Relaxed structures from a DFT study of these cases:
- Mo(C6H6)2 adsorbed on a full inhibitor layer of butanethiol (bound by BuSH → C4H9S* + ½ H2; 5.9 per nm²) on bare Mo(110)
- the reaction Mo(C6H6)2 → C12H11Mo* + H* (by C-H scission) at a full inhibitor layer of butanethiol (bound by BuSH → C4H9S* + ½ H2; 5.9 per nm²) on bare Mo(110)
- the reaction [C4H9S]* + Mo(C6H6)2 → [C4H9S]Mo(C6H6)* + C6H6 at a full inhibitor layer of butanethiol (bound by BuSH → C4H9S* + ½ H2; 5.9 per nm²) on bare Mo(110)
- Mo(C6H6)2 adsorbed on a full inhibitor layer of butanethiol (bound by BuSH → C4H9S* + ½ H2; 5.9 per nm²), less one molecule per cell, on bare Mo(110)
- the reaction Mo(C6H6)2 → C12H11Mo* + H* (by C-H scission) at a full inhibitor layer of butanethiol (bound by BuSH → C4H9S* + ½ H2; 5.9 per nm²), less one molecule per cell, on bare Mo(110)
- the reaction [C4H9S]* + Mo(C6H6)2 → [C4H9S]Mo(C6H6)* + C6H6 at a full inhibitor layer of butanethiol (bound by BuSH → C4H9S* + ½ H2; 5.9 per nm²), less one molecule per cell, on bare Mo(110)

They can include metastable forms and reference structures, such as a clean host or a free molecule. Learned potentials proposed many of the starting structures, and made any amorphous part.

A slab (C48H93Mo89S9), relaxed in r2SCAN+rVV10 with the first 44 atoms held:
239
Lattice="12.9631 0 0 -6.1003 11.8623 0 0 0 32.5" pbc="T T F"
Mo 6.482 0 6
Mo 9.15 0.539 6
Mo 11.819 1.078 6
Mo 1.525 1.618 6
Mo 4.194 2.157 6
Mo 6.863 2.696 6
Mo 9.532 3.235 6
Mo -0.762 3.774 6
Mo 1.906 4.314 6
Mo 4.575 4.853 6
Mo 7.244 5.392 6
Mo -3.05 5.931 6
Mo -0.381 6.47 6
Mo 2.288 7.01 6
Mo 4.957 7.549 6
Mo 7.625 8.088 6
Mo -2.669 8.627 6
Mo 0 9.166 6
Mo 2.669 9.706 6
Mo 5.338 10.245 6
Mo -4.957 10.784 6
Mo -2.288 11.323 6
Mo 0 0 8.223
Mo 2.669 0.539 8.223
Mo 5.338 1.078 8.223
Mo 8.007 1.618 8.223
Mo 10.676 2.157 8.223
Mo 0.381 2.696 8.223
Mo 3.05 3.235 8.223
Mo 5.719 3.774 8.223
Mo 8.388 4.314 8.223
Mo -1.906 4.853 8.223
Mo 0.763 5.392 8.223
Mo 3.431 5.931 8.223
Mo 6.1 6.47 8.223
Mo 8.769 7.01 8.223
Mo -1.525 7.549 8.223
Mo 1.144 8.088 8.223
Mo 3.813 8.627 8.223
Mo 6.482 9.166 8.223
Mo -3.813 9.706 8.223
Mo -1.144 10.245 8.223
Mo 1.525 10.784 8.223
Mo 4.194 11.323 8.223
Mo 11.795 1.097 10.422
Mo 1.541 1.605 10.441
Mo 6.839 2.719 10.438
Mo 1.884 4.342 10.441
Mo -3.059 5.953 10.438
Mo 7.61 8.097 10.444
Mo 2.654 9.712 10.429
Mo 5.348 10.226 10.443
Mo -2.304 11.337 10.423
Mo 0.394 11.843 10.435
Mo 9.149 0.539 10.452
Mo 4.183 2.159 10.462
Mo 9.541 3.236 10.475
Mo -0.775 3.776 10.469
Mo 4.564 4.851 10.453
Mo 7.241 5.385 10.461
Mo -0.401 6.475 10.458
Mo 2.288 6.996 10.459
Mo 4.97 7.542 10.467
Mo -2.658 8.618 10.45
Mo 0.014 9.163 10.462
Mo -4.948 10.784 10.451
Mo 6.858 11.856 12.549
Mo 5.337 1.042 12.576
Mo 7.979 1.592 12.554
Mo 0.38 2.665 12.573
Mo 3.072 3.203 12.591
Mo 8.38 4.333 12.645
Mo -1.879 4.816 12.629
Mo 6.106 6.469 12.597
Mo 8.81 6.976 12.612
Mo 1.161 8.076 12.59
Mo 3.834 8.599 12.58
Mo -3.779 9.686 12.562
Mo -1.123 10.235 12.569
Mo 4.214 11.281 12.561
Mo 5.759 3.767 12.693
Mo 0.825 5.376 12.67
Mo 3.428 5.917 12.681
Mo -1.515 7.53 12.7
Mo 6.511 9.177 12.724
Mo 1.544 10.791 12.743
Mo 2.639 0.5 12.769
Mo 10.627 2.095 12.762
S 9.181 0.615 14.381
S 3.977 1.91 14.394
S -1.028 3.403 14.403
S 0.197 9.522 14.438
S -4.88 10.959 14.393
S 5.188 8.016 14.475
S -2.828 6.666 14.624
S 7.158 3.808 14.716
S 2.189 5.25 14.701
H 7.359 6.103 15.529
H 2.322 7.52 15.586
H -2.644 8.877 15.618
H 5.16 10.039 15.735
H 0.131 11.429 15.842
H 1.057 0.878 15.929
H 3.996 3.573 16.047
C 7.075 5.153 15.988
C 2.094 6.546 16.025
C -2.894 7.894 16.026
H 8.948 2.242 16.068
H -1.143 4.977 16.137
C 5.077 8.998 16.059
C 0.069 10.367 16.094
C -5.042 11.662 16.112
C 9.024 1.156 16.154
C 3.912 2.49 16.157
C -1.139 3.887 16.19
H 6.03 5.218 16.307
H 1.055 6.555 16.371
H -3.938 7.907 16.35
H 4.058 8.83 16.419
H -0.947 10.159 16.44
H 8.053 0.782 16.484
H 2.902 2.266 16.509
H 10.841 3.561 16.534
H 6.925 11.37 16.453
H 11.109 0.997 16.63
H 5.961 2.055 16.581
H 0.944 3.582 16.591
H -2.98 11.45 16.649
H 7.109 8.803 16.705
H 2.107 10.121 16.711
H 9.026 4.777 16.77
H 4.079 6.248 16.771
H -0.931 7.494 16.783
C 10.143 0.734 17.079
C 4.988 1.952 17.074
C -0.018 3.395 17.082
C 7.993 4.769 17.137
C 3.05 6.159 17.141
C -1.967 7.457 17.145
C 6.103 8.623 17.103
C 1.102 9.948 17.115
C -3.964 11.249 17.089
H -0.096 2.314 17.239
H 4.041 11.508 17.205
H 4.836 0.886 17.271
H 6.041 7.55 17.311
H 1.021 8.874 17.303
H -4.013 10.171 17.264
H 7.777 3.737 17.438
H 2.907 5.098 17.381
H -2.171 6.409 17.392
H 8.116 6.701 18.08
H 2.058 1.216 18.21
H 5.14 3.801 18.15
H 0.032 5.203 18.234
H 2.991 8.037 18.196
H -1.943 9.347 18.175
H 5.969 10.483 18.168
H 0.976 11.796 18.2
H 9.997 2.506 18.287
C 1.986 0.142 18.41
C 9.987 1.421 18.438
C 4.995 2.739 18.386
C -0.069 4.128 18.424
C 7.879 5.67 18.361
C 2.882 6.972 18.417
C -2.104 8.291 18.412
C 5.901 9.414 18.394
C 0.92 10.725 18.418
H 6.838 5.676 18.707
H 8.998 1.185 18.845
H 1.858 6.842 18.79
H -3.135 8.216 18.776
H 4.88 9.249 18.757
H -0.093 10.552 18.799
H -5.125 11.837 18.801
H 7.049 2.282 18.891
H 4.011 2.667 18.866
H -1.062 3.993 18.872
H 2 3.801 18.997
H 12.055 1.216 19.054
H 2.955 10.5 19.132
H -2.074 11.731 19.099
H 9.833 5.202 19.175
H 4.901 6.754 19.166
H -0.108 7.936 19.173
H 7.92 9.218 19.151
C 6.065 2.286 19.367
C 0.997 3.685 19.416
C 11.054 1.037 19.453
C 8.789 5.224 19.499
C 3.877 6.564 19.493
C -1.144 7.861 19.512
C 6.894 9.066 19.493
C 1.933 10.374 19.499
C -3.095 11.618 19.472
H 5.869 1.277 19.736
H 0.874 2.634 19.691
H 3.799 5.497 19.713
H 4.887 11.842 19.719
H 8.525 4.219 19.839
H -1.321 6.823 19.805
H 6.8 8.021 19.798
H 1.824 9.338 19.826
H -3.22 10.58 19.788
H 6.11 2.948 20.232
H 0.95 4.277 20.333
H 2.91 0.39 20.356
H 10.954 1.619 20.371
H 8.722 5.898 20.357
H 3.719 7.114 20.425
H -1.247 8.485 20.403
H 6.744 9.69 20.377
H 1.813 11.017 20.374
H 3.02 4.679 21.742
H 2.537 2.237 21.914
C 3.794 3.998 22.073
C 3.521 2.612 22.173
C 5.074 4.497 22.425
H 5.281 5.558 22.35
C 4.525 1.723 22.631
H 4.312 0.664 22.718
C 6.077 3.607 22.884
C 5.802 2.221 22.991
H 7.052 3.989 23.163
H 6.567 1.543 23.35
Mo 4.241 3.346 24.206
H 1.339 3.864 25.037
H 2.835 5.855 25.254
C 2.349 3.745 25.413
C 3.195 4.873 25.537
H 2.185 1.593 25.65
C 2.828 2.458 25.76
C 4.522 4.715 26.008
H 5.175 5.576 26.088
C 4.154 2.3 26.231
C 5.001 3.428 26.355
H 4.527 1.313 26.478
H 6.021 3.305 26.7

A slab (C48H93Mo89S9), relaxed in r2SCAN+rVV10 with the first 44 atoms held:
239
Lattice="12.9631 0 0 -6.1003 11.8623 0 0 0 32.5" pbc="T T F"
Mo 6.482 0 6
Mo 9.15 0.539 6
Mo 11.819 1.078 6
Mo 1.525 1.618 6
Mo 4.194 2.157 6
Mo 6.863 2.696 6
Mo 9.532 3.235 6
Mo -0.762 3.774 6
Mo 1.906 4.314 6
Mo 4.575 4.853 6
Mo 7.244 5.392 6
Mo -3.05 5.931 6
Mo -0.381 6.47 6
Mo 2.288 7.01 6
Mo 4.957 7.549 6
Mo 7.625 8.088 6
Mo -2.669 8.627 6
Mo 0 9.166 6
Mo 2.669 9.706 6
Mo 5.338 10.245 6
Mo -4.957 10.784 6
Mo -2.288 11.323 6
Mo 0 0 8.223
Mo 2.669 0.539 8.223
Mo 5.338 1.078 8.223
Mo 8.007 1.618 8.223
Mo 10.676 2.157 8.223
Mo 0.381 2.696 8.223
Mo 3.05 3.235 8.223
Mo 5.719 3.774 8.223
Mo 8.388 4.314 8.223
Mo -1.906 4.853 8.223
Mo 0.763 5.392 8.223
Mo 3.431 5.931 8.223
Mo 6.1 6.47 8.223
Mo 8.769 7.01 8.223
Mo -1.525 7.549 8.223
Mo 1.144 8.088 8.223
Mo 3.813 8.627 8.223
Mo 6.482 9.166 8.223
Mo -3.813 9.706 8.223
Mo -1.144 10.245 8.223
Mo 1.525 10.784 8.223
Mo 4.194 11.323 8.223
Mo 9.141 0.538 10.449
Mo 11.794 1.097 10.423
Mo 6.836 2.723 10.433
Mo 1.883 4.326 10.443
Mo -3.053 5.948 10.446
Mo 2.296 7.002 10.439
Mo 7.613 8.098 10.438
Mo -2.655 8.614 10.445
Mo 2.652 9.712 10.426
Mo 5.348 10.226 10.437
Mo -4.95 10.787 10.442
Mo -2.305 11.343 10.425
Mo 0.393 11.843 10.436
Mo 1.55 1.621 10.474
Mo 4.187 2.155 10.469
Mo 9.541 3.237 10.487
Mo -0.777 3.768 10.477
Mo 4.544 4.848 10.473
Mo 7.244 5.386 10.455
Mo -0.4 6.478 10.46
Mo 4.975 7.549 10.458
Mo 0.011 9.169 10.457
Mo 6.838 11.855 12.55
Mo 5.324 1.063 12.58
Mo 7.968 1.594 12.551
Mo 0.346 2.662 12.601
Mo 0.8 5.4 12.604
Mo 3.441 5.918 12.616
Mo 6.109 6.48 12.595
Mo 8.81 6.974 12.6
Mo 1.191 8.079 12.585
Mo 3.83 8.599 12.584
Mo -3.776 9.679 12.555
Mo -1.131 10.24 12.556
Mo 4.213 11.276 12.555
Mo 5.78 3.788 12.673
Mo 8.373 4.328 12.655
Mo -1.859 4.811 12.681
Mo -1.504 7.534 12.709
Mo 6.528 9.185 12.718
Mo 2.603 0.484 12.756
Mo 10.6 2.077 12.759
Mo 3.057 3.242 12.758
Mo 1.526 10.794 12.755
S 9.092 0.513 14.369
S 3.945 1.75 14.427
S -1.104 3.3 14.435
S 5.231 8.017 14.442
S 0.163 9.418 14.39
S -4.918 10.881 14.373
S 2.201 4.878 14.543
S -2.827 6.562 14.58
S 7.132 3.734 14.715
H 7.342 6.017 15.547
H 2.741 6.969 15.582
H -2.594 8.707 15.673
H 4.072 5.816 15.754
H 5.218 9.975 15.787
C 2.991 5.941 15.861
H 1.135 0.756 15.96
H 4.175 3.471 16.021
C 7.061 5.065 16.003
C -2.856 7.715 16.048
H 0.061 11.149 15.989
C 5.136 8.92 16.064
C 0.058 10.064 16.127
C -5.02 11.538 16.114
C 8.877 0.926 16.173
H 8.753 2.012 16.162
C 3.95 2.413 16.161
C -1.317 3.616 16.251
H -1.365 4.704 16.299
H 6.02 5.134 16.34
H -3.901 7.734 16.371
H 4.119 8.737 16.424
H 7.918 0.485 16.455
H 2.923 2.32 16.524
H 10.668 3.214 16.521
H -0.93 9.773 16.489
H 6.938 11.29 16.463
H 5.952 1.836 16.605
H 2.13 9.842 16.622
H -2.964 11.198 16.612
H 10.961 0.785 16.655
H 0.761 3.349 16.697
H 7.168 8.685 16.694
H 9.009 4.634 16.761
H -0.904 7.216 16.781
C 9.999 0.485 17.087
C 4.966 1.779 17.081
C -0.208 3.087 17.138
C 7.982 4.674 17.144
C -1.939 7.22 17.149
C 6.163 8.497 17.088
C 1.154 9.604 17.061
C -3.951 11.053 17.069
H 4.743 0.719 17.239
H -0.245 1.995 17.191
H 1.119 8.513 17.174
H -4.058 9.979 17.247
H 3.92 11.256 17.162
C 2.53 5.61 17.266
H 6.09 7.419 17.253
H 1.457 5.817 17.364
H -2.188 6.18 17.38
H 7.734 3.658 17.476
H 2.663 4.542 17.465
H 8.201 6.623 18.022
H 3.181 7.484 18.098
H 2.189 1.022 18.184
H 5.199 3.574 18.241
H 4.385 6.216 18.163
H -1.863 9.089 18.218
H 6.059 10.316 18.222
C 7.923 5.614 18.339
C 3.315 6.416 18.3
H 1.041 11.371 18.264
H 9.805 2.193 18.38
C 5.004 2.509 18.424
C -2.037 8.032 18.435
C 5.959 9.241 18.404
C 1.007 10.289 18.42
C -4.04 11.817 18.39
C 9.834 1.101 18.479
C -0.318 3.686 18.542
H -0.251 4.776 18.46
H 6.886 5.688 18.69
H 4.926 9.087 18.735
H -3.062 7.97 18.819
H 0.01 10.078 18.823
H -5.054 11.71 18.793
H 8.859 0.811 18.884
H 7.047 1.997 18.891
H 4.016 2.456 18.899
H -1.314 3.474 18.949
H 11.915 0.868 19.038
H 3.065 10.067 19.046
H 1.744 3.332 19.11
H 9.847 5.012 19.127
H -0.036 7.576 19.127
H -2.013 11.412 19.052
H 7.948 8.926 19.209
C 6.062 1.948 19.362
C 2.062 9.886 19.437
C -3.033 11.377 19.443
C 10.924 0.7 19.464
C 0.74 3.183 19.515
C 8.822 5.162 19.479
C -1.062 7.557 19.504
C 6.906 8.821 19.519
H 5.861 0.9 19.598
H 0.622 2.118 19.719
C 2.922 6.107 19.737
H 1.99 8.825 19.689
H 4.751 11.505 19.727
H -1.283 6.531 19.808
H 6.745 7.777 19.798
H -3.223 10.355 19.775
H 8.47 4.219 19.903
H 1.852 6.271 19.9
H 3.134 5.066 19.987
H 3.027 0.165 20.321
H 6.115 2.497 20.303
H 8.854 5.893 20.291
H 10.857 1.277 20.39
H 3.471 6.732 20.445
H -1.1 8.187 20.396
H 6.761 9.433 20.413
H 1.962 10.456 20.364
H 0.687 3.715 20.467
H 5.872 4.826 20.563
H 8.498 2.264 20.963
C 5.77 4.852 21.643
H 4.276 3.276 21.706
H 7.239 6.428 21.911
C 8.378 2.343 22.037
H 6.853 0.802 22.134
H 9.824 3.948 22.248
C 4.864 3.976 22.29
C 6.542 5.763 22.405
C 7.453 1.503 22.704
C 9.134 3.292 22.767
Mo 6.927 3.663 23.218
C 4.73 4.01 23.699
C 6.407 5.798 23.814
C 7.294 1.6 24.108
H 4.045 3.333 24.196
C 8.972 3.394 24.172
H 7.003 6.491 24.397
C 5.502 4.922 24.462
H 6.581 0.965 24.62
H 9.529 4.136 24.732
C 8.058 2.542 24.841
H 5.405 4.944 25.541
H 7.926 2.626 25.913

A slab (C36H81Mo88S9), relaxed in r2SCAN+rVV10 with the first 44 atoms held:
214
Lattice="12.9631 0 0 -6.1003 11.8623 0 0 0 27.5" pbc="T T F"
Mo 6.482 0 6
Mo 9.15 0.539 6
Mo 11.819 1.078 6
Mo 1.525 1.618 6
Mo 4.194 2.157 6
Mo 6.863 2.696 6
Mo 9.532 3.235 6
Mo -0.762 3.774 6
Mo 1.906 4.314 6
Mo 4.575 4.853 6
Mo 7.244 5.392 6
Mo -3.05 5.931 6
Mo -0.381 6.47 6
Mo 2.288 7.01 6
Mo 4.957 7.549 6
Mo 7.625 8.088 6
Mo -2.669 8.627 6
Mo 0 9.166 6
Mo 2.669 9.706 6
Mo 5.338 10.245 6
Mo -4.957 10.784 6
Mo -2.288 11.323 6
Mo 0 0 8.223
Mo 2.669 0.539 8.223
Mo 5.338 1.078 8.223
Mo 8.007 1.618 8.223
Mo 10.676 2.157 8.223
Mo 0.381 2.696 8.223
Mo 3.05 3.235 8.223
Mo 5.719 3.774 8.223
Mo 8.388 4.314 8.223
Mo -1.906 4.853 8.223
Mo 0.763 5.392 8.223
Mo 3.431 5.931 8.223
Mo 6.1 6.47 8.223
Mo 8.769 7.01 8.223
Mo -1.525 7.549 8.223
Mo 1.144 8.088 8.223
Mo 3.813 8.627 8.223
Mo 6.482 9.166 8.223
Mo -3.813 9.706 8.223
Mo -1.144 10.245 8.223
Mo 1.525 10.784 8.223
Mo 4.194 11.323 8.223
Mo 9.141 0.537 10.447
Mo 11.795 1.098 10.422
Mo 6.837 2.724 10.433
Mo 1.884 4.326 10.443
Mo -3.053 5.948 10.446
Mo 2.296 7.002 10.44
Mo 7.613 8.098 10.438
Mo -2.655 8.614 10.445
Mo 2.652 9.712 10.426
Mo 5.347 10.225 10.436
Mo -4.949 10.788 10.443
Mo -2.305 11.343 10.425
Mo 0.393 11.843 10.435
Mo 1.551 1.622 10.474
Mo 4.188 2.156 10.47
Mo 9.541 3.238 10.485
Mo -0.777 3.768 10.475
Mo 4.544 4.848 10.475
Mo 7.244 5.386 10.456
Mo -0.4 6.478 10.46
Mo 4.975 7.549 10.457
Mo 0.01 9.169 10.458
Mo 7.967 1.596 12.547
Mo 6.839 11.856 12.549
Mo 5.326 1.064 12.579
Mo 0.348 2.662 12.599
Mo 0.799 5.399 12.604
Mo 3.44 5.918 12.616
Mo 6.109 6.481 12.596
Mo 8.809 6.976 12.6
Mo 1.189 8.08 12.587
Mo 3.83 8.599 12.584
Mo -3.776 9.68 12.556
Mo -1.131 10.24 12.556
Mo 4.213 11.277 12.554
Mo 5.781 3.789 12.677
Mo 8.373 4.33 12.657
Mo -1.858 4.811 12.679
Mo -1.506 7.533 12.712
Mo 6.526 9.185 12.717
Mo 2.606 0.486 12.756
Mo 10.599 2.076 12.756
Mo 3.06 3.238 12.761
Mo 1.526 10.795 12.756
S 9.087 0.511 14.364
S 3.957 1.75 14.435
S -1.106 3.297 14.429
S 5.229 8.019 14.443
S 0.161 9.425 14.393
S -4.914 10.888 14.372
S 2.198 4.877 14.542
S -2.833 6.554 14.58
S 7.134 3.746 14.721
H 7.352 6.024 15.569
H 2.728 6.973 15.574
H 4.065 5.828 15.748
H -2.628 8.69 15.693
H 5.202 9.982 15.78
H 1.138 0.774 15.949
C 2.984 5.947 15.856
H 4.193 3.484 16.011
C 7.059 5.071 16.017
H 0.032 11.159 15.987
C -2.877 7.691 16.061
C 5.13 8.928 16.062
C 0.036 10.075 16.128
C -5.013 11.556 16.109
C 8.863 0.926 16.165
H 8.738 2.011 16.151
C 3.968 2.428 16.165
C -1.324 3.618 16.243
H -1.371 4.706 16.288
H 6.015 5.145 16.341
H 7.904 0.485 16.444
H -3.921 7.694 16.386
H 4.116 8.737 16.427
H 2.94 2.339 16.525
H 10.66 3.218 16.511
H -0.952 9.776 16.482
H 6.946 11.307 16.463
H 5.972 1.873 16.646
H 2.107 9.866 16.636
H -2.954 11.23 16.601
H 10.946 0.784 16.653
H 0.754 3.35 16.694
H 7.167 8.716 16.683
H 8.998 4.645 16.8
H -0.92 7.201 16.785
C 9.982 0.49 17.085
C 4.979 1.812 17.106
C -0.216 3.092 17.134
C 6.166 8.52 17.084
C 1.129 9.625 17.07
C -3.939 11.077 17.06
H -0.255 2 17.192
C 7.965 4.662 17.165
C -1.953 7.201 17.157
H 1.099 8.534 17.185
H -4.039 10.001 17.235
H 3.901 11.262 17.171
H 4.763 0.752 17.274
C 2.529 5.618 17.263
H 6.105 7.443 17.257
H 1.455 5.817 17.364
H -2.197 6.16 17.39
H 7.724 3.633 17.462
H 2.671 4.552 17.465
H 4.385 6.262 18.129
H 8.135 6.586 18.109
H 3.149 7.501 18.098
H 2.196 1.042 18.181
H 5.162 3.63 18.236
H -1.883 9.072 18.223
H 6.041 10.346 18.204
C 3.314 6.434 18.288
H 1.004 11.393 18.276
H 9.796 2.213 18.354
C 4.975 2.567 18.436
H -0.26 4.788 18.446
C 7.873 5.562 18.39
C -2.049 8.014 18.443
C 5.962 9.271 18.396
C 0.972 10.309 18.428
C -4.029 11.836 18.384
C 9.81 1.123 18.467
C -0.33 3.698 18.534
H 6.832 5.6 18.737
H 4.935 9.102 18.741
H -3.071 7.945 18.833
H -0.026 10.094 18.826
H -5.043 11.726 18.788
H 8.828 0.85 18.867
H 3.974 2.512 18.881
H -1.327 3.491 18.939
H 7.011 2.102 19.008
H -2.001 11.434 19.041
H 11.883 0.891 19.055
H 1.731 3.355 19.111
H -0.042 7.567 19.122
H 3.028 10.09 19.064
H 9.816 5.046 19.193
H 7.967 8.984 19.167
C 6.005 2.049 19.43
C 2.023 9.903 19.448
C -3.02 11.395 19.434
C 10.886 0.724 19.467
C 0.727 3.199 19.51
C 8.776 5.096 19.524
C -1.065 7.547 19.506
C 6.932 8.877 19.5
H 5.812 1.007 19.696
H 0.614 2.132 19.71
C 2.958 6.104 19.731
H 1.952 8.841 19.691
H 4.712 11.53 19.731
H -1.28 6.522 19.818
H 6.789 7.837 19.8
H -3.207 10.371 19.762
H 8.494 4.096 19.866
H 1.887 6.229 19.915
H 3.212 5.069 19.969
H 3.04 0.178 20.315
H 10.806 1.304 20.389
H 5.999 2.635 20.352
H 8.731 5.771 20.382
H 3.496 6.749 20.43
H -1.099 8.18 20.396
H 6.803 9.504 20.385
H 1.913 10.466 20.378
H 0.665 3.726 20.464

A slab (C44H84Mo89S8), relaxed in r2SCAN+rVV10 with the first 44 atoms held:
225
Lattice="12.9631 0 0 -6.1003 11.8623 0 0 0 32.5" pbc="T T F"
Mo 6.482 0 6
Mo 9.15 0.539 6
Mo 11.819 1.078 6
Mo 1.525 1.618 6
Mo 4.194 2.157 6
Mo 6.863 2.696 6
Mo 9.532 3.235 6
Mo -0.762 3.774 6
Mo 1.906 4.314 6
Mo 4.575 4.853 6
Mo 7.244 5.392 6
Mo -3.05 5.931 6
Mo -0.381 6.47 6
Mo 2.288 7.01 6
Mo 4.957 7.549 6
Mo 7.625 8.088 6
Mo -2.669 8.627 6
Mo 0 9.166 6
Mo 2.669 9.706 6
Mo 5.338 10.245 6
Mo -4.957 10.784 6
Mo -2.288 11.323 6
Mo 0 0 8.223
Mo 2.669 0.539 8.223
Mo 5.338 1.078 8.223
Mo 8.007 1.618 8.223
Mo 10.676 2.157 8.223
Mo 0.381 2.696 8.223
Mo 3.05 3.235 8.223
Mo 5.719 3.774 8.223
Mo 8.388 4.314 8.223
Mo -1.906 4.853 8.223
Mo 0.763 5.392 8.223
Mo 3.431 5.931 8.223
Mo 6.1 6.47 8.223
Mo 8.769 7.01 8.223
Mo -1.525 7.549 8.223
Mo 1.144 8.088 8.223
Mo 3.813 8.627 8.223
Mo 6.482 9.166 8.223
Mo -3.813 9.706 8.223
Mo -1.144 10.245 8.223
Mo 1.525 10.784 8.223
Mo 4.194 11.323 8.223
Mo 9.147 0.542 10.449
Mo 11.792 1.096 10.425
Mo 1.537 1.594 10.444
Mo 6.836 2.724 10.44
Mo 1.883 4.338 10.435
Mo 7.254 5.377 10.439
Mo -3.058 5.951 10.441
Mo 2.657 9.727 10.438
Mo 5.362 10.222 10.428
Mo -2.305 11.337 10.427
Mo 0.392 11.846 10.44
Mo 4.184 2.16 10.459
Mo 9.542 3.23 10.46
Mo -0.772 3.772 10.458
Mo 4.55 4.857 10.465
Mo -0.378 6.47 10.478
Mo 2.296 7.003 10.46
Mo 4.965 7.544 10.458
Mo 7.607 8.09 10.451
Mo -2.658 8.616 10.463
Mo 0.013 9.165 10.468
Mo -4.948 10.779 10.46
Mo 7.996 1.608 12.54
Mo 5.329 1.046 12.568
Mo 0.378 2.651 12.565
Mo 3.076 3.251 12.595
Mo 8.401 4.33 12.646
Mo -1.933 4.8 12.583
Mo 6.138 6.482 12.582
Mo 1.136 8.062 12.623
Mo 3.84 8.653 12.563
Mo -3.794 9.696 12.571
Mo -1.125 10.239 12.582
Mo 4.237 11.277 12.579
Mo 6.852 11.855 12.576
Mo 10.659 2.119 12.697
Mo 5.767 3.748 12.716
Mo 0.808 5.407 12.66
Mo 3.4 5.893 12.681
Mo 8.788 6.976 12.651
Mo -1.538 7.555 12.713
Mo 6.508 9.164 12.694
Mo 2.655 0.521 12.785
Mo 1.54 10.799 12.751
S 9.136 0.517 14.338
S -0.441 4.047 14.344
S 4.669 7.283 14.339
S 4.004 1.98 14.388
S 0.208 9.512 14.437
S -4.857 11.016 14.421
S 7.249 3.686 14.708
S -2.846 6.753 14.678
H 7.331 5.971 15.568
H -2.688 8.98 15.655
H 0.879 0.9 15.984
C 7.155 4.99 16.021
H 0.325 11.329 15.953
H 4.001 3.642 16.063
H 1.827 4.734 16.07
C -2.962 7.999 16.053
C 0.149 10.266 16.138
C -5.131 11.683 16.146
C 9.126 0.68 16.18
C 3.904 2.556 16.159
C -0.268 4.266 16.165
H 0.788 6.137 16.209
C 4.444 7.345 16.166
H 11.221 1.122 16.321
H 3.382 7.552 16.315
H 8.158 1.129 16.421
H 10.179 2.54 16.357
H 6.132 4.954 16.407
H -4.015 8.03 16.354
H 6.366 8.259 16.439
H 5.021 9.389 16.441
H 2.886 2.331 16.491
H -1.212 4.709 16.495
H 4.665 6.346 16.547
H -0.887 10.145 16.467
H 6.858 11.292 16.453
H 5.945 2.106 16.606
H -0.193 3.254 16.568
C 0.924 5.11 16.567
H 3.064 11.521 16.565
C 10.274 1.508 16.716
H 9.167 4.783 16.721
H 2.14 9.716 16.727
H -3.066 11.576 16.717
H -1.022 7.553 16.841
C 5.335 8.397 16.793
C 4.964 1.995 17.084
C 8.152 4.668 17.121
C 1.125 9.694 17.142
C -4.048 11.338 17.144
H 4.807 0.923 17.243
C -2.062 7.545 17.191
H 0.897 8.638 17.329
H -4.051 10.261 17.33
H 8.046 3.612 17.401
H -2.29 6.499 17.427
C 1.091 5.067 18.084
H 8.111 6.586 18.103
C 10.282 1.461 18.243
H 5.129 3.801 18.231
H 3.21 5.504 18.199
H -1.977 9.426 18.234
H 1.212 11.548 18.224
H 1.942 1.307 18.264
H 2.181 6.928 18.315
C 5.3 8.333 18.317
C 4.951 2.736 18.42
H 1.209 4.023 18.392
C 7.976 5.53 18.366
C 1.063 10.486 18.448
C 1.852 0.23 18.458
H -0.576 1.894 18.503
C -2.189 8.377 18.461
H 10.337 0.413 18.562
H 9.323 1.837 18.619
H -1.616 3.309 18.645
H 0.165 5.415 18.559
C 2.267 5.878 18.605
H 5.672 7.356 18.641
H 7.169 9.379 18.648
H 6.943 5.435 18.724
H 4.262 8.39 18.659
H 5.75 10.425 18.665
H 0.827 0.07 18.809
H -3.231 8.35 18.806
C 11.421 2.244 18.876
H 3.949 2.676 18.862
H 0.052 10.406 18.864
H 6.99 2.263 18.975
C 6.123 9.439 18.961
H 9.973 5.212 19.148
H 3.1 10.187 19.115
H -2.238 11.8 19.228
H -0.224 7.899 19.253
C 5.987 2.218 19.407
C 8.935 5.142 19.484
C 2.083 10.042 19.486
C -1.268 7.899 19.577
C -3.275 11.681 19.555
H 5.795 1.177 19.679
H 2.328 5.829 19.695
H 1.968 8.983 19.733
H 8.764 4.11 19.802
H -3.416 10.633 19.826
H -1.513 6.879 19.882
H 11.424 2.133 19.964
H 6.094 9.386 20.052
H 1.189 2.424 20.212
H 5.995 2.809 20.326
H 8.824 5.786 20.359
H 1.984 10.614 20.411
H 2.685 0.418 20.458
H -1.341 8.537 20.461
C 1.442 3.193 20.932
H -0.541 4.08 20.928
H 3.501 2.535 21.173
C 0.459 4.128 21.342
C 2.75 3.256 21.476
C 0.779 5.115 22.306
C 3.071 4.246 22.436
H 0.021 5.817 22.633
H 12.124 0.87 22.882
H 4.066 4.284 22.862
C 2.084 5.172 22.856
H 1.5 0.007 23.057
Mo 1.267 3.066 23.189
C -0.145 1.324 23.58
H 2.324 5.918 23.604
C 1.183 0.839 23.674
H 11.391 2.792 24.304
C -0.56 2.414 24.386
H 3.12 1.093 24.62
C 2.099 1.451 24.564
C 0.354 3.02 25.281
C 1.686 2.544 25.366
H 0.038 3.855 25.894
H 2.391 3.021 26.035
